Relaxed surfaces of HfMnSi (Pnma)

Miller indices refer to the conventional cell with roughly a = 6.6 Å, b = 3.8 Å, c = 7.6 Å. A slab's termination, or an adsorbate's site, needn't be the most stable one. Unless it was free, the lattice is the bulk crystal's, which may come from another functional.

A (101) slab (8 Hf, 8 Mn and 8 Si atoms), relaxed in r2SCAN:
24
Lattice="3.8154 0 0 0 9.984 0 0 0 23.4371" pbc="T T F"
Si 0.954 7.65 7.477
Hf 2.862 9.535 7.687
Hf 0.954 4.936 7.918
Mn 2.862 2.695 8.252
Si 0.954 1.2 8.685
Mn 2.862 6.916 8.826
Mn 0.954 8.852 9.699
Si 2.862 4.641 9.787
Mn 0.954 3.158 10.239
Hf 2.862 0.916 10.729
Hf 0.954 6.134 10.992
Si 2.862 8.106 11.022
Si 0.954 1.878 12.415
Hf 2.862 3.85 12.445
Hf 0.954 9.068 12.708
Mn 2.862 6.826 13.198
Mn 2.862 1.132 13.738
Si 0.954 5.343 13.65
Mn 0.954 3.068 14.611
Si 2.862 8.784 14.752
Mn 0.954 7.289 15.185
Hf 2.862 5.048 15.519
Hf 0.954 0.449 15.75
Si 2.862 2.334 15.96

A (101) slab with F added as an adsorbate (1 F, 16 Hf, 16 Mn and 16 Si atoms, net moment 2 μB), relaxed in r2SCAN with the first 24 atoms held:
49
Lattice="7.6308 0 0 0 9.984 0 0 0 23.4371" pbc="T T F"
Si 0.954 7.65 6.227
Si 4.769 7.65 6.227
Hf 2.862 9.535 6.437
Hf 6.677 9.535 6.437
Hf 0.954 4.936 6.668
Hf 4.769 4.936 6.668
Mn 2.862 2.695 7.002
Mn 6.677 2.695 7.002
Si 0.954 1.2 7.435
Si 4.769 1.2 7.435
Mn 2.862 6.916 7.576
Mn 6.677 6.916 7.576
Mn 0.954 8.852 8.449
Mn 4.769 8.852 8.449
Si 2.862 4.641 8.537
Si 6.677 4.641 8.537
Mn 0.954 3.158 8.989
Mn 4.769 3.158 8.989
Hf 2.862 0.916 9.479
Hf 6.677 0.916 9.479
Hf 0.954 6.134 9.742
Hf 4.769 6.134 9.742
Si 2.862 8.106 9.772
Si 6.677 8.106 9.772
Si 0.954 1.878 11.152
Si 4.769 1.87 11.158
Hf 2.883 3.854 11.205
Hf 6.656 3.854 11.205
Hf 0.954 9.071 11.459
Hf 4.769 9.07 11.459
Mn 2.88 6.831 11.959
Mn 6.659 6.831 11.959
Si 0.954 5.365 12.343
Mn 2.86 1.145 12.487
Mn 6.679 1.145 12.487
Si 4.77 5.335 12.476
Mn 0.954 3.071 13.306
Mn 4.769 3.051 13.354
Si 2.88 8.812 13.502
Si 6.659 8.812 13.501
Mn 0.953 7.378 13.874
Mn 4.77 7.28 13.979
Hf 2.722 5.055 14.317
Hf 6.818 5.056 14.317
Hf 0.954 0.474 14.469
Hf 4.77 0.47 14.508
Si 2.86 2.368 14.702
Si 6.679 2.368 14.702
F 0.955 5.744 15.491

A (101) slab (16 Hf, 16 Mn and 16 Si atoms), relaxed in r2SCAN with the first 24 atoms held:
48
Lattice="7.6308 0 0 0 9.984 0 0 0 23.4371" pbc="T T F"
Si 0.954 7.65 6.227
Si 4.769 7.65 6.227
Hf 2.862 9.535 6.437
Hf 6.677 9.535 6.437
Hf 0.954 4.936 6.668
Hf 4.769 4.936 6.668
Mn 2.862 2.695 7.002
Mn 6.677 2.695 7.002
Si 0.954 1.2 7.435
Si 4.769 1.2 7.435
Mn 2.862 6.916 7.576
Mn 6.677 6.916 7.576
Mn 0.954 8.852 8.449
Mn 4.769 8.852 8.449
Si 2.862 4.641 8.537
Si 6.677 4.641 8.537
Mn 0.954 3.158 8.989
Mn 4.769 3.158 8.989
Hf 2.862 0.916 9.479
Hf 6.677 0.916 9.479
Hf 0.954 6.134 9.742
Hf 4.769 6.134 9.742
Si 2.862 8.106 9.772
Si 6.677 8.106 9.772
Si 0.954 1.879 11.166
Si 4.769 1.879 11.165
Hf 2.862 3.852 11.196
Hf 6.677 3.852 11.196
Hf 0.954 9.07 11.458
Hf 4.769 9.07 11.458
Mn 2.862 6.827 11.95
Mn 6.677 6.827 11.949
Si 0.954 5.344 12.399
Si 4.77 5.343 12.4
Mn 2.862 1.133 12.487
Mn 6.677 1.133 12.487
Mn 0.954 3.072 13.361
Mn 4.769 3.071 13.361
Si 2.861 8.786 13.503
Si 6.678 8.786 13.502
Mn 0.953 7.288 13.936
Mn 4.77 7.289 13.934
Hf 2.861 5.047 14.27
Hf 6.678 5.048 14.271
Hf 0.954 0.452 14.498
Hf 4.77 0.45 14.499
Si 2.861 2.335 14.707
Si 6.677 2.335 14.707
